Relaxed point defects in Cu2CdSnSe3S (Cm)

Each is one defect in a periodic cell, named by the atoms that it adds and removes. Nearby atoms may have rearranged, and its site needn't be the most stable one. Unless it was free, the lattice is the bulk crystal's, which may come from another functional.

One Se vacancy (Cd6Cu12S6Se17Sn6, charge -2), loosely relaxed in r2SCAN:
47
Lattice="4.052 -8.1832 -5.6634 4.1202 -8.1832 5.6595 -8.1722 -8.1832 0.0039" pbc="T T T"
S -0.082 -12.273 -4.47
S 3.965 -8.231 -4.514
Cd -2.161 -16.388 -3.02
Sn -2.051 -12.248 -2.973
Cd 1.932 -12.068 -2.886
Sn 2.083 -7.699 -2.871
Cd 2.011 -4.75 -2.689
Se -2.028 -14.27 -1.377
Se 2.077 -14.259 -1.367
Se 2.075 -9.93 -1.388
Se -2.046 -6.1 -1.397
Se -2.028 -18.436 -1.312
Se 2.052 -18.345 -1.305
Se 6.136 -14.265 -1.287
Se -6.167 -10.785 -1.252
Se -2.013 -10.256 -1.339
Cu 0.015 -14.395 -0.064
Cu -4.115 -10.365 -0.13
Cu 0.046 -10.061 -0.072
Cu 0.02 -22.629 -0.015
Cu 4.1 -18.533 -0.03
Cu -0.012 -18.317 0.038
Cu 4.068 -14.204 0.04
Cu 4.078 -10.333 -0.032
Cu -4.102 -6.027 -0.019
Cu 0.043 -1.995 -0.009
Cu -3.716 -14.108 0.322
Cu -0.416 -6.228 0.28
Se 4.016 -8.095 1.01
Se 4.22 -16.389 1.125
S 0.019 -16.323 1.089
Se 0.12 -12.236 1.086
Se -4.05 -8.215 1.073
Se -0.022 -20.482 1.192
S 4.124 -12.265 1.223
S -0.086 -8.201 1.225
Se 0.028 -4.132 1.22
S -4.065 -12.186 1.286
Cd 2.025 -16.389 2.583
Sn 2.152 -12.227 2.688
Cd 2.031 -8.141 2.701
Sn -1.989 -16.588 2.804
Sn -6.052 -12.277 2.762
Cd -1.962 -12.279 2.766
Sn -2.062 -8.147 2.762
Se 2.103 -10.261 4.347
Se -2.005 -14.294 4.361

One Cu vacancy (Cd6Cu11S6Se18Sn6, charge -1), relaxed in r2SCAN:
47
Lattice="4.052 -8.1832 -5.6634 4.1202 -8.1832 5.6595 -8.1722 -8.1832 0.0039" pbc="T T T"
S 3.953 -8.21 -4.458
S -0.088 -12.27 -4.45
Cd -2.165 -16.344 -2.979
Cd 1.976 -12.275 -2.938
Sn -2.056 -12.244 -2.938
Sn 2.081 -8.202 -2.922
Se -2.012 -18.42 -1.307
Se 2.036 -18.373 -1.318
Se 2.082 -14.373 -1.296
Se -2.039 -14.252 -1.316
Se 6.256 -14.216 -1.256
Se -2.017 -10.258 -1.298
Se -6.123 -10.193 -1.328
Se 2.037 -10.191 -1.291
Se 2.062 -6.182 -1.317
Se -2.029 -6.07 -1.313
Cu 4.08 -18.53 -0.035
Cu -0.001 -14.441 -0.033
Cu -4.09 -14.205 0.044
Cu 4.163 -14.199 -0.041
Cu 4.098 -10.353 -0.03
Cu -4.093 -10.345 -0.026
Cu -0.003 -10.114 0.049
Cu 0.008 -6.266 -0.023
Cu -4.127 -5.997 -0.047
Cu -0.005 -1.937 0.032
Cu -0.002 -18.343 0.097
Se 0.113 -20.529 1.092
Se 4.161 -16.375 1.147
Se -4.02 -8.175 1.132
Se 0.074 -4.112 1.146
Se -4.009 -16.384 1.165
S -0.06 -16.363 1.207
S -4.16 -12.263 1.226
Se 0.066 -12.297 1.154
S 4.043 -12.283 1.2
S -0.043 -8.179 1.231
Cd -2.002 -20.452 2.667
Cd 2.015 -16.35 2.715
Sn 2.107 -12.25 2.735
Sn -2.002 -8.186 2.744
Sn -1.98 -16.321 2.776
Sn -6.094 -12.279 2.786
Cd -2.08 -12.332 2.751
Cd 2.023 -8.084 2.774
Se 2.09 -10.25 4.341
Se -2.065 -14.381 4.398

One Cd vacancy (Cd5Cu12S6Se18Sn6, charge -2), loosely relaxed in r2SCAN:
47
Lattice="4.052 -8.1832 -5.6634 4.1202 -8.1832 5.6595 -8.1722 -8.1832 0.0039" pbc="T T T"
S -4.072 -16.355 -4.376
S -0.101 -12.28 -4.444
Sn 2.158 -8.173 -2.972
Cd 1.979 -12.267 -2.941
Sn -2.022 -20.345 -2.848
Sn -2.026 -12.37 -2.85
Se -2.035 -18.269 -1.447
Se -2.053 -14.459 -1.45
Se 2.033 -18.348 -1.322
Se 2.055 -14.381 -1.316
Se 6.159 -14.237 -1.296
Se -2.046 -10.291 -1.294
Se -6.119 -10.179 -1.298
Se 2.067 -10.163 -1.315
Se 2.07 -6.184 -1.312
Se -2.051 -6.096 -1.307
Cu -0.089 -14.46 -0.1
Cu 4.189 -10.358 -0.097
Cu 0.011 -22.659 0.039
Cu 4.078 -18.538 -0.036
Cu -0.105 -18.299 -0.031
Cu -3.994 -14.189 -0.039
Cu 4.086 -14.204 0.026
Cu -0.002 -10.126 0.018
Cu 0 -6.259 -0.03
Cu -4.089 -10.302 0.052
Cu -4.073 -6.103 0.103
Cu -0.009 -1.882 0.082
Se 0.1 -20.45 1.142
Se -4.011 -16.38 1.146
Se 0.069 -12.322 1.118
S -0.063 -16.368 1.208
Se 4.163 -16.384 1.159
S -4.161 -12.291 1.215
S 4.044 -12.252 1.193
S -0.039 -8.187 1.214
Se 0.088 -4.099 1.153
Se -4.135 -8.205 1.262
Cd 2.011 -16.386 2.725
Cd -2.083 -12.262 2.709
Sn 2.095 -12.272 2.732
Cd 6.126 -12.269 2.707
Sn -2.061 -8.178 2.676
Cd 2.022 -8.149 2.739
Sn -1.992 -16.356 2.755
Se -1.977 -14.352 4.367
Se 2.111 -10.27 4.359

One Sn vacancy (Cd6Cu12S6Se18Sn5, charge -4), relaxed in r2SCAN:
47
Lattice="4.052 -8.1832 -5.6634 4.1202 -8.1832 5.6595 -8.1722 -8.1832 0.0039" pbc="T T T"
S -0.064 -12.294 -4.46
S 4.026 -8.182 -4.432
Cd -1.915 -16.356 -3.075
Sn -2 -12.279 -2.924
Sn 2.062 -8.2 -2.911
Cd 1.978 -12.547 -2.837
Se 2.045 -18.11 -1.377
Se 2.072 -14.613 -1.397
Se 2.073 -10.262 -1.384
Se -2.01 -18.438 -1.299
Se -2.032 -14.292 -1.305
Se 6.12 -14.285 -1.32
Se -2.022 -10.278 -1.294
Se -6.089 -10.164 -1.29
Se 2.076 -6.162 -1.321
Se -2.051 -6.079 -1.305
Cu 3.954 -18.559 -0.083
Cu 0.108 -14.446 -0.095
Cu 3.963 -14.179 -0.053
Cu -0.001 -22.638 -0.04
Cu 0.105 -18.284 -0.034
Cu -4.073 -14.19 0.038
Cu 4.086 -10.339 -0.038
Cu 0.046 -10.082 0.029
Cu -0.008 -6.335 -0.005
Cu -0.002 -1.941 0.035
Cu -4.064 -10.217 0.119
Cu -4.125 -6.138 0.12
Se 4.174 -16.374 1.12
Se 0.032 -12.288 1.141
Se 0.075 -4.133 1.135
Se 0.062 -20.478 1.152
Se -4.059 -16.381 1.184
S -0.072 -16.365 1.202
S 4.033 -12.27 1.21
S -4.117 -12.246 1.224
S -0.171 -8.204 1.184
Se -3.798 -8.169 1.293
Cd 1.772 -8.19 2.625
Cd 2.02 -16.365 2.708
Sn -6.071 -12.265 2.746
Sn 2.063 -12.258 2.73
Cd 6.098 -12.245 2.722
Sn -2.001 -16.332 2.755
Cd -2.059 -12.014 2.87
Se -1.994 -14.307 4.326
Se 2.077 -10.259 4.369

One Sn vacancy (Cd6Cu12S6Se18Sn5, charge -3, atomic moments summing to 0.8 μB), loosely relaxed in r2SCAN:
47
Lattice="4.052 -8.1832 -5.6634 4.1202 -8.1832 5.6595 -8.1722 -8.1832 0.0039" pbc="T T T"
S -0.065 -12.298 -4.448
S 4.017 -8.179 -4.433
Cd -1.922 -16.341 -3.089
Sn -2.006 -12.261 -2.908
Sn 2.062 -8.215 -2.914
Cd 1.983 -12.572 -2.828
Se 2.074 -14.658 -1.392
Se 2.085 -10.279 -1.39
Se -2.021 -18.427 -1.318
Se 2.017 -18.151 -1.348
Se -2.03 -14.282 -1.31
Se 6.116 -14.277 -1.311
Se -2.018 -10.263 -1.287
Se -6.092 -10.155 -1.284
Se 2.089 -6.169 -1.335
Se -2.052 -6.072 -1.305
Cu 3.935 -18.588 -0.089
Cu 0.115 -14.452 -0.094
Cu 0.002 -22.634 -0.038
Cu 0.067 -18.309 -0.006
Cu -4.07 -14.191 0.036
Cu 3.953 -14.19 -0.039
Cu 4.094 -10.329 -0.037
Cu 0.072 -10.076 0.017
Cu 0.02 -6.31 -0.038
Cu -0.004 -1.942 0.033
Cu -4.062 -10.203 0.127
Cu -4.136 -6.131 0.126
Se 0.063 -20.472 1.15
Se 4.175 -16.38 1.129
Se 0.046 -12.292 1.129
Se 0.075 -4.127 1.147
Se -4.06 -16.374 1.184
S -0.083 -16.367 1.212
S 4.024 -12.268 1.209
S -4.126 -12.239 1.215
S -0.129 -8.193 1.151
Se -3.788 -8.161 1.3
Cd 1.789 -8.182 2.639
Cd 2.018 -16.357 2.71
Sn -6.067 -12.267 2.749
Sn 2.063 -12.254 2.734
Cd 6.086 -12.23 2.725
Sn -2.013 -16.328 2.76
Cd -2.048 -12.033 2.819
Se -1.994 -14.298 4.331
Se 2.067 -10.255 4.371

One interstitial S atom (Cd6Cu12S7Se18Sn6, charge -2), loosely relaxed in r2SCAN:
49
Lattice="4.052 -8.1832 -5.6634 4.1202 -8.1832 5.6595 -8.1722 -8.1832 0.0039" pbc="T T T"
S -4.128 -16.245 -4.564
S -0.189 -12.291 -4.532
Cd 2.008 -12.256 -3.265
Sn 2.036 -8.149 -3.158
Cd -2.221 -16.404 -2.896
Sn 1.924 -16.216 -2.917
Sn -2.011 -12.252 -2.892
Cd -6.093 -12.317 -2.804
Cd -2.005 -8.135 -2.825
Se 2.075 -10.177 -1.739
Se 1.992 -18.274 -1.351
Se 6.147 -14.26 -1.376
Se 1.976 -14.177 -1.365
Se -6.067 -10.097 -1.351
Se -2.054 -14.289 -1.328
Se 2.116 -6.31 -1.314
Se -2.039 -5.984 -1.334
Se -2.132 -18.476 -1.236
Se -1.89 -10.264 -1.231
Cu -0.002 -22.499 -0.078
Cu 4.046 -14.2 -0.131
Cu -4.018 -10.272 -0.109
Cu 0.005 -6.286 -0.117
Cu 3.97 -18.503 0.018
Cu -0.049 -18.297 -0.024
Cu -0.026 -14.554 -0.047
Cu -4.047 -6.062 0.014
Cu 0.097 -1.877 0.045
Cu -4.051 -14.136 0.056
Cu 4.119 -10.436 0.243
Cu 0.068 -10.17 0.226
Se 4.051 -16.308 1.029
Se 0.203 -4.117 1.01
Se 0.077 -20.427 1.161
S 0.126 -16.427 1.221
Se -3.753 -16.222 1.199
Se -0.116 -12.527 1.23
S -4.159 -12.185 1.168
S 2.092 -10.118 1.185
Se -4.153 -8.183 1.167
S -0.253 -8.061 1.246
S 4.216 -12.533 1.337
Sn -1.803 -16.224 2.739
Sn -6.074 -12.233 2.719
Sn 2.079 -12.075 2.666
Cd -2.171 -12.231 2.758
Cd 2.031 -8.255 2.836
Se -1.972 -14.289 4.404
Se 2.079 -10.326 4.652

One interstitial S atom (Cd6Cu12S7Se18Sn6, charge -1, atomic moments summing to 0.8 μB), loosely relaxed in r2SCAN:
49
Lattice="4.052 -8.1832 -5.6634 4.1202 -8.1832 5.6595 -8.1722 -8.1832 0.0039" pbc="T T T"
S -4.118 -16.251 -4.564
S -0.191 -12.298 -4.535
Cd 2.003 -12.255 -3.27
Sn 2.049 -8.141 -3.165
Cd -2.204 -16.377 -2.902
Sn 1.939 -16.263 -2.916
Sn -1.996 -12.258 -2.888
Cd -6.101 -12.315 -2.825
Se 2.085 -10.172 -1.734
Se 2.001 -14.204 -1.405
Se 1.99 -18.288 -1.331
Se -2.04 -14.275 -1.317
Se 6.159 -14.25 -1.348
Se -6.059 -10.125 -1.328
Se 2.107 -6.3 -1.332
Se -2.026 -5.996 -1.321
Se -2.115 -18.46 -1.242
Se -1.925 -10.259 -1.242
Cu 0.023 -22.493 -0.069
Cu 0.01 -14.536 -0.07
Cu 4.041 -14.17 -0.127
Cu -4.021 -10.31 -0.054
Cu 0.016 -6.288 -0.107
Cu 3.977 -18.507 0.021
Cu -0.051 -18.282 0.003
Cu -4.065 -14.13 0.025
Cu -4.05 -6.07 0.005
Cu 0.088 -1.879 0.038
Cu 4.084 -10.365 0.204
Cu 0.047 -10.204 0.217
Se 4.062 -16.296 1.023
Se 0.193 -4.118 1.011
Se 0.096 -20.419 1.177
S 0.097 -16.395 1.226
Se -3.799 -16.208 1.207
Se -0.098 -12.512 1.226
S -4.171 -12.216 1.206
S 2.07 -10.14 1.172
Se -4.132 -8.192 1.167
S -0.226 -8.076 1.247
S 4.199 -12.462 1.298
Sn -1.826 -16.275 2.749
Sn -6.099 -12.245 2.736
Sn 2.083 -12.098 2.698
Cd 2.11 -16.309 2.814
Cd -2.169 -12.233 2.769
Cd 2.02 -8.241 2.849
Se -1.963 -14.314 4.376
Se 2.075 -10.317 4.637

One interstitial Se atom (Cd6Cu12S6Se19Sn6, charge -2), loosely relaxed in r2SCAN:
49
Lattice="4.052 -8.1832 -5.6634 4.1202 -8.1832 5.6595 -8.1722 -8.1832 0.0039" pbc="T T T"
S -0.173 -12.257 -4.462
S 3.964 -8.19 -4.338
Cd 1.95 -12.24 -3.121
Sn -2.08 -12.313 -2.889
Sn 1.987 -8.174 -2.887
Cd -2.138 -16.402 -2.808
Se 2.241 -18.599 -1.604
Se 2.258 -14.319 -1.548
Se 1.945 -6.056 -1.482
Se 1.928 -10.257 -1.406
Se 6.125 -14.288 -1.255
Se -2.057 -10.328 -1.267
Se -2.044 -6.055 -1.26
Se -2.022 -18.535 -1.233
Se -2.047 -14.269 -1.232
Se -6.291 -10.27 -1.095
Cu 0.264 -18.448 -0.267
Cu 0.228 -14.333 -0.318
Cu -4.289 -14.201 -0.06
Cu 3.944 -10.375 -0.095
Cu 0.017 -6.327 -0.061
Cu 4.071 -18.54 -0.039
Cu 4.089 -14.216 0.047
Cu -4.141 -10.416 0.002
Cu -0.047 -10.181 0.044
Cu -4.13 -6.027 0.032
Cu -0.131 -22.601 0.179
Cu -0.12 -1.951 0.197
S 0.53 -16.388 0.599
Se 3.714 -8.205 0.967
Se 4.135 -16.395 1.136
Se -1.91 -16.337 1.144
Se 0.121 -12.376 1.079
Se 0.099 -4.187 1.136
Se 0.025 -20.378 1.158
S -4.161 -12.358 1.22
S 3.96 -12.263 1.162
Se -4.08 -8.225 1.209
S -0.08 -8.228 1.168
Cd -2.041 -12.682 2.589
Cd -2.149 -20.198 2.653
Cd 1.949 -16.375 2.71
Sn -1.991 -8.262 2.709
Sn -6.079 -12.3 2.773
Sn 2.08 -12.266 2.762
Cd 1.942 -8.186 2.793
Sn -0.917 -16.415 3.509
Se 2.089 -10.284 4.405
Se -2.159 -14.343 4.577

One interstitial Se atom (Cd6Cu12S6Se19Sn6, charge -1, atomic moments summing to 0.8 μB), loosely relaxed in r2SCAN:
49
Lattice="4.052 -8.1832 -5.6634 4.1202 -8.1832 5.6595 -8.1722 -8.1832 0.0039" pbc="T T T"
S -0.153 -12.247 -4.481
S 3.939 -8.181 -4.364
Cd 1.935 -12.253 -3.075
Cd -2.142 -16.383 -2.885
Sn -2.073 -12.239 -2.946
Sn 1.989 -8.179 -2.882
Se 2.232 -18.57 -1.572
Se 2.21 -14.335 -1.485
Se 1.935 -10.249 -1.384
Se 1.963 -6.094 -1.421
Se -2.04 -18.527 -1.323
Se 6.109 -14.282 -1.262
Se -2.036 -14.23 -1.344
Se -2.064 -10.321 -1.256
Se -2.049 -6.043 -1.257
Se -6.273 -10.269 -1.085
Cu 0.187 -18.477 -0.334
Cu 0.16 -14.412 -0.244
Cu -4.21 -14.239 -0.074
Cu 3.992 -10.374 -0.123
Cu 4.087 -18.513 -0.036
Cu 4.086 -14.197 0.046
Cu -4.138 -10.458 0.034
Cu -0.05 -10.188 0.047
Cu 0.001 -6.32 -0.042
Cu -4.144 -6.04 0.032
Cu -0.151 -22.58 0.178
Cu -0.117 -1.949 0.183
S 0.538 -16.457 0.603
Se 3.778 -8.225 0.972
Se 4.133 -16.38 1.145
Se -1.87 -16.266 1.111
Se 0.115 -12.383 1.095
Se 0.065 -4.178 1.144
Se -0.01 -20.368 1.167
S -4.144 -12.396 1.231
S 3.98 -12.246 1.177
Se -4.058 -8.238 1.188
S -0.08 -8.23 1.174
Cd -2.034 -12.639 2.632
Cd 1.969 -16.37 2.744
Cd 6.016 -12.067 2.708
Sn -1.991 -8.253 2.709
Sn 2.079 -4.146 2.737
Sn 2.086 -12.262 2.763
Cd 1.945 -8.175 2.779
Sn -0.9 -16.406 3.54
Se 2.092 -10.27 4.384
Se -2.171 -14.349 4.576

One interstitial Cd atom (Cd7Cu12S6Se18Sn6, charge +2), loosely relaxed in r2SCAN:
49
Lattice="4.052 -8.1832 -5.6634 4.1202 -8.1832 5.6595 -8.1722 -8.1832 0.0039" pbc="T T T"
S -0.101 -12.293 -4.433
S 4.014 -8.185 -4.331
Sn -2.033 -12.298 -2.897
Cd 1.969 -12.222 -2.94
Cd -2.05 -16.36 -2.847
Sn 2.03 -8.176 -2.828
Se 2.123 -18.38 -1.36
Se 2.136 -14.347 -1.361
Se 6.094 -14.28 -1.329
Se -2.083 -10.28 -1.334
Se -6.094 -10.135 -1.341
Se 2.113 -6.17 -1.255
Se -2.076 -6.06 -1.324
Se -2.04 -18.463 -1.243
Se -2.024 -14.268 -1.249
Se 2.073 -10.181 -1.249
Cu 0.07 -18.328 -0.091
Cu 0.093 -14.405 -0.108
Cu -0.048 -10.185 -0.057
Cu -0.009 -6.242 -0.137
Cu -4.098 -10.359 -0.003
Cu -4.095 -6.023 0.041
Cu 0.013 -22.551 0.103
Cu 4.055 -18.54 0.062
Cu -4.057 -14.255 0.114
Cu 4.066 -14.231 0.09
Cu 4.089 -10.326 0.065
Cu -0.071 -2.018 0.159
S 0.175 -16.37 1.025
S -0.261 -8.197 1.018
Se 4.215 -16.389 1.146
Se 0.07 -12.297 1.105
Se -4.076 -8.197 1.128
Se 0.073 -4.158 1.141
Se 0.066 -20.429 1.155
S -4.149 -12.274 1.21
S 4.049 -12.287 1.224
Se -3.953 -16.389 1.295
Sn -1.637 -16.357 2.6
Cd 1.592 -8.151 2.583
Cd 2.112 -16.354 2.739
Cd -2.067 -12.273 2.68
Sn 2.084 -12.29 2.693
Cd 6.096 -12.301 2.744
Sn -6.068 -12.218 2.74
Sn -2.073 -8.175 2.727
Cd 3.984 -8.204 4.133
Se -1.959 -14.39 4.319
Se 2.018 -10.255 4.325

One interstitial Cd atom (Cd7Cu12S6Se18Sn6, charge +1, atomic moments summing to 0.8 μB), relaxed in r2SCAN:
49
Lattice="4.052 -8.1832 -5.6634 4.1202 -8.1832 5.6595 -8.1722 -8.1832 0.0039" pbc="T T T"
S -0.129 -12.278 -4.421
S 3.995 -8.187 -4.321
Cd 1.955 -12.205 -2.966
Sn -2.064 -12.281 -2.889
Cd -2.071 -16.359 -2.836
Sn 2.028 -8.174 -2.813
Se 2.159 -18.423 -1.406
Se 2.162 -14.321 -1.406
Se 6.103 -14.298 -1.33
Se -2.106 -10.268 -1.316
Se 2.064 -10.193 -1.26
Se 2.092 -6.167 -1.252
Se -2.096 -6.061 -1.31
Se -2.039 -18.464 -1.235
Se -2.047 -14.256 -1.243
Se -6.16 -10.201 -1.241
Cu 0.1 -14.371 -0.161
Cu 0.097 -18.353 -0.127
Cu -0.052 -10.174 -0.055
Cu -0.024 -6.245 -0.122
Cu -4.127 -10.355 0.024
Cu -0.008 -22.557 0.127
Cu 4.065 -18.53 0.059
Cu -4.084 -14.243 0.145
Cu 4.079 -14.231 0.07
Cu 4.085 -10.33 0.075
Cu -4.123 -6.021 0.063
Cu -0.068 -2 0.162
S 0.378 -16.355 0.849
S -0.26 -8.199 1.038
Se 0.069 -12.296 1.096
Se 0.021 -20.409 1.182
Se 4.225 -16.381 1.155
S -4.164 -12.272 1.239
S 4.027 -12.295 1.222
Se -4.087 -8.194 1.15
Se 0.06 -4.16 1.155
Se -4.022 -16.388 1.29
Sn -1.48 -16.404 2.54
Cd 1.661 -8.153 2.542
Cd 2.102 -16.35 2.726
Cd -2.07 -12.347 2.681
Sn 2.071 -12.28 2.709
Sn -2.07 -8.185 2.734
Cd 6.05 -12.269 2.78
Sn -6.087 -12.234 2.761
Cd -4.049 -16.378 4.08
Se 2.023 -10.238 4.323
Se -2.009 -14.365 4.386

One interstitial Sn atom (Cd6Cu12S6Se18Sn7, charge +2), loosely relaxed in r2SCAN:
49
Lattice="4.052 -8.1832 -5.6634 4.1202 -8.1832 5.6595 -8.1722 -8.1832 0.0039" pbc="T T T"
S -0.094 -12.247 -4.475
S 3.946 -8.224 -4.55
Cd -2.229 -16.237 -3.098
Cd 1.98 -12.235 -3.005
Sn -2.004 -12.21 -2.92
Sn 2.09 -8.148 -2.92
Cd -1.936 -8.175 -2.783
Se 2.389 -18.247 -1.52
Se 2.145 -14.335 -1.358
Se 2.099 -10.181 -1.356
Se -2.23 -18.505 -1.321
Se 6.096 -14.315 -1.317
Se -2.021 -14.236 -1.316
Se 2.165 -6.133 -1.348
Sn 0.069 -16.755 -1.245
Se -2.02 -10.29 -1.239
Se -6.104 -10.182 -1.244
Se -2.019 -6.055 -1.247
Cu -0.043 -22.675 -0.118
Cu 0.079 -10.152 -0.101
Cu 0.108 -6.226 -0.123
Cu 4.22 -18.51 0.023
Cu -4.032 -14.161 0.028
Cu -4.078 -10.337 0.038
Cu 0.022 -2.017 0.008
Cu 0.004 -14.416 0.115
Cu 4.087 -14.208 0.053
Cu 3.973 -10.316 0.128
Cu -4.082 -6.028 0.052
Cu -0.696 -18.432 0.654
S 0.196 -8.174 0.997
Se -3.946 -16.332 1.137
Se 0.12 -12.278 1.135
Se -3.918 -8.19 1.12
Se 0.09 -4.152 1.126
Se 0.076 -20.573 1.154
Se 4.179 -16.368 1.163
S -4.131 -12.257 1.233
S 4.032 -12.275 1.225
S -0.049 -16.367 1.5
Sn -1.665 -8.024 2.488
Cd -2.051 -12.245 2.675
Cd 6.083 -12.225 2.726
Cd 2.104 -8.193 2.696
Sn 2.09 -4.165 2.727
Sn 2.114 -12.286 2.761
Sn -2.107 -16.31 2.923
Se 2.148 -10.265 4.324
Se -1.985 -14.255 4.407

One interstitial Sn atom (Cd6Cu12S6Se18Sn7, charge +1, atomic moments summing to 0.7 μB), loosely relaxed in r2SCAN:
49
Lattice="4.052 -8.1832 -5.6634 4.1202 -8.1832 5.6595 -8.1722 -8.1832 0.0039" pbc="T T T"
S 3.863 -8.215 -4.561
S -0.084 -12.281 -4.434
Cd -2.327 -16.271 -3.113
Cd 2.001 -12.329 -2.978
Sn -2.003 -12.2 -2.898
Sn 2.036 -8.168 -2.9
Cd -1.998 -8.172 -2.782
Se 2.267 -18.284 -1.393
Sn 0.109 -16.53 -1.43
Se 2.126 -10.231 -1.401
Se 2.178 -6.112 -1.407
Se -2.15 -18.498 -1.323
Se 6.075 -14.294 -1.3
Se -2.056 -14.224 -1.313
Se 2.097 -14.3 -1.225
Se -2.043 -10.281 -1.211
Se -6.145 -10.195 -1.243
Se -2.024 -6.056 -1.231
Cu 0.121 -6.239 -0.175
Cu -0.045 -22.664 -0.113
Cu 0.083 -10.207 -0.104
Cu -4.08 -14.192 0.049
Cu 4.017 -10.339 0.047
Cu -0.042 -2.016 0.039
Cu 4.148 -18.53 0.062
Cu 0.002 -14.357 0.136
Cu 4.074 -14.202 0.115
Cu -4.125 -10.323 0.052
Cu -4.095 -6.052 0.083
Cu -0.368 -18.379 0.448
S 0.451 -8.215 0.859
Se 0.104 -20.552 1.141
Se -3.913 -16.359 1.133
Se 0.084 -4.171 1.104
Se 4.137 -16.374 1.183
S -4.153 -12.275 1.235
S 4.028 -12.252 1.247
Se 0.054 -12.236 1.212
Se -4.012 -8.197 1.169
S -0.032 -16.35 1.456
Sn -1.476 -8.042 2.421
Cd -2.053 -20.374 2.686
Cd 2.165 -8.196 2.737
Sn 2.069 -4.152 2.728
Sn 2.101 -12.278 2.779
Cd -2.12 -12.227 2.759
Sn -2.049 -16.337 2.896
Se -1.991 -14.3 4.409
Se 2.087 -10.274 4.359

Se in place of one Cu atom (Cd6Cu11S6Se19Sn6, charge +1), loosely relaxed in r2SCAN:
48
Lattice="4.052 -8.1832 -5.6634 4.1202 -8.1832 5.6595 -8.1722 -8.1832 0.0039" pbc="T T T"
S -0.075 -12.277 -4.494
S 4.034 -8.715 -4.219
Sn -1.996 -12.238 -2.955
Cd -1.937 -16.381 -2.88
Cd 1.963 -12.196 -2.939
Sn 1.992 -8.165 -2.853
Se 2.085 -18.338 -1.366
Se -2.069 -14.245 -1.351
Se -2.039 -18.491 -1.275
Se 2.005 -14.325 -1.345
Se 5.94 -14.283 -1.322
Se -2.013 -10.258 -1.327
Se 2.015 -10.173 -1.252
Se -6.079 -10.117 -1.337
Se -1.97 -6.096 -1.32
Se 2.085 -6.127 -1.301
Cu 0.028 -18.135 -0.127
Cu -0.039 -14.428 -0.063
Cu -4.049 -5.989 -0.067
Cu 0.033 -2.155 -0.121
Cu 4.084 -18.537 -0.038
Cu -4.089 -14.2 0.042
Cu 4.061 -10.353 -0.018
Cu -4.06 -10.315 -0.04
Cu -0.019 -10.101 0.036
Cu 0.045 -6.284 -0.025
Cu 3.931 -14.241 0.066
Se -0.531 -22.873 0.672
Se 0.052 -20.247 1.116
Se -3.978 -16.373 1.116
Se 4.166 -16.402 1.116
Se 0.11 -12.282 1.078
Se -3.974 -8.163 1.098
S -0.03 -16.325 1.185
S 4.023 -12.281 1.198
S -4.099 -12.24 1.163
S -0.026 -8.187 1.216
Se 0.097 -4.188 1.191
Cd 2.022 -16.35 2.7
Sn -1.96 -16.275 2.728
Sn -5.997 -12.257 2.713
Sn 2.086 -12.299 2.718
Cd -2.005 -12.244 2.652
Cd 6.071 -12.22 2.721
Cd 2.072 -8.22 2.685
Sn -1.967 -8.141 2.719
Se -1.902 -14.285 4.259
Se 2.085 -10.301 4.33

Cu in place of one S atom (Cd6Cu13S5Se18Sn6, charge +1), relaxed in r2SCAN:
48
Lattice="4.052 -8.1832 -5.6634 4.1202 -8.1832 5.6595 -8.1722 -8.1832 0.0039" pbc="T T T"
Cu -4.028 -16.37 -4.975
S -0.099 -12.28 -4.418
Sn 2.375 -8.197 -3.065
Cd -2.222 -16.359 -2.993
Sn -2.039 -12.28 -2.892
Cd 1.948 -12.264 -2.861
Se -2.084 -18.434 -1.311
Se -2.077 -14.295 -1.307
Se 6.11 -14.284 -1.278
Se -2.005 -10.262 -1.306
Se 2.022 -10.125 -1.334
Se 2.03 -6.255 -1.335
Se -2.024 -6.109 -1.307
Se 2.046 -18.358 -1.243
Se 2.08 -14.362 -1.249
Se -6.073 -10.111 -1.212
Cu 0.053 -22.236 -0.283
Cu 0.01 -2.334 -0.25
Cu -0.06 -18.249 0.002
Cu -0.012 -14.437 -0.027
Cu -4.151 -14.222 0
Cu -3.991 -10.355 0.027
Cu 4.013 -10.382 -0.04
Cu 0.004 -10.116 0.038
Cu -0.004 -6.325 -0.028
Cu 4.068 -18.503 0.085
Cu 4.089 -14.231 0.129
Cu -3.985 -6.036 0.098
Se -4.046 -16.399 1.129
Se -0.003 -20.387 1.219
Se 4.26 -16.374 1.222
S -0.075 -16.342 1.237
S -4.122 -12.301 1.219
Se 0.051 -12.284 1.151
Se -4.042 -8.209 1.18
S -0.111 -8.208 1.248
Se 0.062 -4.201 1.199
S 4.024 -12.262 1.251
Cd 2.044 -16.369 2.695
Sn -2.036 -16.333 2.735
Cd 1.992 -8.17 2.7
Sn -6.049 -12.259 2.758
Sn 2.076 -12.283 2.756
Cd 6.032 -12.279 2.84
Cd -2.073 -12.238 2.764
Sn -2.032 -8.177 2.813
Se -1.908 -14.366 4.434
Se 2.025 -10.258 4.373
